Relaxed structures: Ti3Rh4Au

Films of Ti3Rh4Au with (10-10) faces were cut to different thicknesses. Each has the bulk's composition, and bare surfaces. Indices refer to the conventional cell of the ordered crystal (R-3m). On the cubic axes of the simpler crystal in which Ti and Au aren't told apart, (10-10) is of the type {211}. The in-plane lattice was held at the bulk's, and all atoms relaxed.

Ti3Rh4Au (R-3m), relaxed in PBEsol:
{"group": "R-3m", "cell": {"a": 4.345, "c": 21.401}, "sites": [["Au", "3b", 0, 0, 0.5], ["Rh", "6c", 0, 0, 0.1133], ["Rh", "6c", 0, 0, 0.3684], ["Ti", "3a", 0, 0, 0], ["Ti", "6c", 0, 0, 0.2422]]}

The (10-10) surface of Ti3Rh4Au (R-3m), 3.8 Å film, relaxed in r2SCAN:
24
Lattice="4.3691 0 0 0 21.5537 0 0 0 15.5085" pbc="T T F"
Au 2.185 3.577 6.306
Ti 2.185 14.058 6.448
Rh 2.185 16.671 6.514
Ti 2.185 9 6.621
Rh 2.185 6.329 6.698
Rh 2.185 11.726 6.687
Rh 2.185 0.658 6.76
Ti 2.185 19.587 6.902
Rh 0 15.05 7.425
Ti 0 1.905 7.589
Rh 0 9.773 7.585
Ti 0 7.185 7.754
Au 0 17.961 7.754
Rh 0 4.596 7.924
Ti 0 12.465 7.92
Rh 0 20.873 8.083
Ti 2.185 16.335 8.606
Rh 2.185 13.711 8.748
Rh 2.185 2.644 8.821
Rh 2.185 8.04 8.811
Ti 2.185 5.37 8.887
Rh 2.185 19.252 8.994
Ti 2.185 0.311 9.061
Au 2.185 10.792 9.203

The (10-10) surface of Ti3Rh4Au (R-3m), 3.8 Å film, relaxed in PBEsol:
24
Lattice="4.3449 0 0 0 21.4011 0 0 0 15.5085" pbc="T T F"
Au 2.172 3.536 6.28
Ti 2.172 13.961 6.47
Rh 2.172 16.558 6.542
Ti 2.172 8.943 6.618
Rh 2.172 0.672 6.746
Rh 2.172 6.247 6.72
Rh 2.172 11.624 6.725
Ti 2.172 19.455 6.873
Ti 0 1.912 7.542
Rh 0 14.958 7.466
Rh 0 9.72 7.613
Ti 0 7.134 7.754
Au 0 17.834 7.754
Rh 0 4.547 7.895
Ti 0 12.355 7.967
Rh 0 20.711 8.043
Ti 2.172 16.213 8.635
Rh 2.172 2.643 8.783
Rh 2.172 8.021 8.788
Rh 2.172 13.595 8.763
Ti 2.172 5.324 8.891
Ti 2.172 0.306 9.038
Rh 2.172 19.11 8.966
Au 2.172 10.731 9.228

The (10-10) surface of Ti3Rh4Au (R-3m), 5.0 Å film, relaxed in r2SCAN:
32
Lattice="4.3691 0 0 0 21.5537 0 0 0 16.7628" pbc="T T F"
Au 2.185 3.341 6.287
Rh 2.185 16.295 6.349
Rh 2.185 0.509 6.74
Ti 2.185 8.795 6.659
Ti 2.185 13.862 6.709
Ti 2.185 19.462 6.823
Rh 2.185 6.106 6.878
Au 0 17.885 6.935
Rh 2.185 11.541 7.122
Ti 0 1.865 7.554
Rh 0 9.644 7.582
Rh 0 14.972 7.568
Ti 0 6.941 7.741
Rh 0 20.531 7.804
Rh 0 4.375 7.872
Ti 0 12.304 8.157
Ti 2.185 16.434 8.606
Rh 2.185 2.809 8.891
Ti 2.185 0.243 9.022
Rh 2.185 8.208 8.959
Ti 2.185 5.319 9.209
Rh 2.185 13.766 9.195
Rh 2.185 19.094 9.181
Rh 0 17.197 9.641
Au 2.185 10.854 9.828
Rh 0 1.079 9.885
Ti 0 9.277 9.94
Rh 0 6.676 10.023
Ti 0 14.877 10.054
Ti 0 19.944 10.104
Rh 0 12.443 10.413
Au 0 3.844 10.476

The (10-10) surface of Ti3Rh4Au (R-3m), 5.0 Å film, relaxed in PBEsol:
32
Lattice="4.3449 0 0 0 21.4011 0 0 0 16.7628" pbc="T T F"
Au 2.172 3.305 6.31
Rh 2.172 16.196 6.372
Rh 2.172 0.492 6.72
Ti 2.172 8.723 6.664
Ti 2.172 13.762 6.709
Ti 2.172 19.305 6.801
Rh 2.172 6.039 6.918
Au 0 17.755 6.978
Rh 2.172 11.435 7.108
Ti 0 1.846 7.517
Rh 0 9.577 7.598
Rh 0 14.88 7.577
Ti 0 6.897 7.765
Rh 0 20.391 7.798
Rh 0 4.339 7.869
Ti 0 12.214 8.139
Ti 2.172 16.321 8.624
Rh 2.172 2.795 8.893
Ti 2.172 0.237 8.998
Rh 2.172 8.143 8.964
Ti 2.172 5.288 9.246
Rh 2.172 13.655 9.186
Rh 2.172 18.958 9.165
Rh 0 17.099 9.655
Rh 0 1.095 9.844
Au 2.172 10.78 9.784
Rh 0 6.641 10.043
Ti 0 9.229 9.962
Ti 0 14.773 10.053
Ti 0 19.812 10.098
Rh 0 12.339 10.391
Au 0 3.829 10.452

The (10-10) surface of Ti3Rh4Au (R-3m), 6.3 Å film, relaxed in r2SCAN:
40
Lattice="4.3691 0 0 0 21.5537 0 0 0 18.0171" pbc="T T F"
Ti 2.185 14.113 6.33
Rh 2.185 16.478 6.338
Rh 2.185 11.729 6.517
Au 2.185 3.491 6.612
Ti 2.185 19.598 6.622
Ti 2.185 8.859 6.73
Rh 2.185 0.678 6.757
Rh 2.185 6.3 7.03
Au 0 17.963 7.077
Rh 0 14.982 7.45
Ti 0 1.829 7.631
Rh 0 9.518 7.75
Ti 0 12.284 7.656
Rh 0 20.61 7.877
Ti 0 7.007 7.985
Rh 0 4.472 8.231
Ti 2.185 16.34 8.653
Rh 2.185 13.565 8.791
Rh 2.185 18.94 8.819
Ti 2.185 0 9.009
Au 2.185 10.777 9.009
Rh 2.185 2.614 9.199
Rh 2.185 7.988 9.226
Ti 2.185 5.214 9.364
Rh 0 17.082 9.786
Ti 0 14.547 10.032
Rh 0 0.944 10.14
Rh 0 12.035 10.268
Ti 0 9.27 10.361
Ti 0 19.725 10.386
Rh 0 6.572 10.567
Au 0 3.591 10.94
Rh 2.185 15.254 10.987
Ti 2.185 12.695 11.287
Rh 2.185 20.876 11.26
Ti 2.185 1.956 11.395
Au 2.185 18.063 11.406
Rh 2.185 9.825 11.5
Rh 2.185 5.076 11.679
Ti 2.185 7.441 11.687

The (10-10) surface of Ti3Rh4Au (R-3m), 6.3 Å film, relaxed in PBEsol:
40
Lattice="4.3449 0 0 0 21.4011 0 0 0 18.0171" pbc="T T F"
Ti 2.172 14.01 6.347
Rh 2.172 16.373 6.376
Rh 2.172 11.629 6.532
Au 2.172 3.458 6.613
Ti 2.172 19.444 6.633
Ti 2.172 8.81 6.73
Rh 2.172 0.666 6.76
Rh 2.172 6.241 7.035
Au 0 17.823 7.146
Rh 0 14.889 7.475
Ti 0 1.82 7.622
Ti 0 12.19 7.662
Rh 0 9.459 7.763
Rh 0 20.467 7.88
Ti 0 6.961 7.98
Rh 0 4.436 8.183
Ti 2.172 16.226 8.685
Rh 2.172 13.467 8.804
Rh 2.172 18.807 8.836
Ti 2.172 0 9.009
Au 2.172 10.701 9.009
Rh 2.172 2.594 9.182
Rh 2.172 7.934 9.213
Ti 2.172 5.175 9.332
Rh 0 16.965 9.834
Ti 0 14.441 10.037
Rh 0 0.934 10.137
Rh 0 11.942 10.254
Ti 0 9.211 10.355
Ti 0 19.581 10.395
Rh 0 6.512 10.542
Au 0 3.578 10.871
Rh 2.172 15.161 10.982
Ti 2.172 12.591 11.287
Rh 2.172 20.735 11.257
Ti 2.172 1.957 11.384
Au 2.172 17.943 11.404
Rh 2.172 9.772 11.486
Rh 2.172 5.028 11.641
Ti 2.172 7.391 11.67
